Relaxed point defects in Sc3GaN (Pm-3m)

Each is one defect in a periodic cell, named by the atoms that it adds and removes. Nearby atoms may have rearranged, and its site needn't be the most stable one. Unless it was free, the lattice is the bulk crystal's, which may come from another functional.

One interstitial Ne atom (Ga16N16NeSc48), relaxed in r2SCAN with the lattice free:
81
Lattice="-8.7779 -8.7543 0 0 8.7543 8.7543 17.5558 17.5087 -17.5087" pbc="T T T"
Sc 10.979 13.141 -15.29
Sc 13.167 15.323 -15.314
N 15.353 15.321 -15.312
Ga 8.779 8.761 -13.121
Sc 10.979 10.976 -13.125
Sc 10.979 15.299 -13.132
Sc 6.632 8.761 -10.959
Sc 10.979 13.135 -10.967
N 2.201 2.195 -10.94
Sc 4.406 6.593 -10.919
N 6.606 10.955 -10.945
Sc 8.79 10.953 -10.943
N 10.979 15.336 -10.93
Sc 13.184 19.683 -10.919
Sc 2.201 2.207 -8.751
Ga 4.753 8.761 -8.751
Sc 6.632 10.968 -8.751
Ga 8.779 13.131 -8.751
Sc 10.977 15.124 -8.751
Ne 10.988 17.515 -8.751
Sc 0.013 2.198 -6.559
N 2.201 2.195 -6.563
Sc 4.406 6.593 -6.584
Sc 4.406 10.929 -6.584
N 6.606 10.955 -6.557
Sc 6.59 13.138 -6.554
Sc 8.774 15.347 -6.583
N 10.979 15.336 -6.573
N 10.979 19.694 -6.573
Sc 2.201 4.38 -6.536
Sc 6.632 8.761 -6.544
Sc 10.977 17.515 -6.361
Ga 0.001 0.006 -4.381
Sc 2.201 2.222 -4.377
Ga 0.004 4.384 -4.374
Sc 2.201 6.545 -4.371
Ga 4.401 8.761 -4.367
Sc 6.59 10.958 -4.374
Ga 4.398 13.138 -4.374
Sc 6.59 15.318 -4.374
N -2.203 -2.187 -2.191
Sc -2.229 0.006 -2.204
Sc -0.004 2.174 -2.165
Sc 2.201 4.387 -2.213
Sc 0.013 6.569 -2.189
N 2.201 6.572 -2.186
Sc 4.39 6.569 -2.189
Sc 2.201 8.761 -2.198
Sc 4.39 10.953 -2.189
N 6.575 10.955 -2.191
Sc 6.59 13.138 -2.195
N 6.606 15.321 -2.191
Sc -6.579 -6.357 0.003
Ga -4.377 -4.364 0.003
Sc -2.229 -2.201 0.003
Ga -0.342 0.006 0.003
Sc -2.229 2.213 0.003
Ga 0.001 4.391 0.003
Sc 2.201 6.56 0.003
Ga 0.043 8.761 0.003
Ga 4.36 8.761 0.003
Ga 4.401 13.131 0.003
Sc 6.632 15.308 0.003
N -6.577 -2.182 2.192
Sc -2.229 0.006 2.21
N -2.203 2.2 2.197
Sc -0.004 2.174 2.171
Sc -2.188 4.384 2.201
N -2.172 6.567 2.197
Sc 0.013 6.569 2.195
Sc 2.201 8.761 2.204
Sc 4.39 10.953 2.195
Ga -8.774 -4.371 4.38
Ga -4.377 0.006 4.373
Sc -2.188 2.204 4.38
Ga -4.38 4.384 4.38
Sc -2.188 6.563 4.38
Sc -6.579 0.006 6.367
N -6.577 2.185 6.579
Sc -2.188 4.384 6.56
Sc -0.004 6.593 6.589
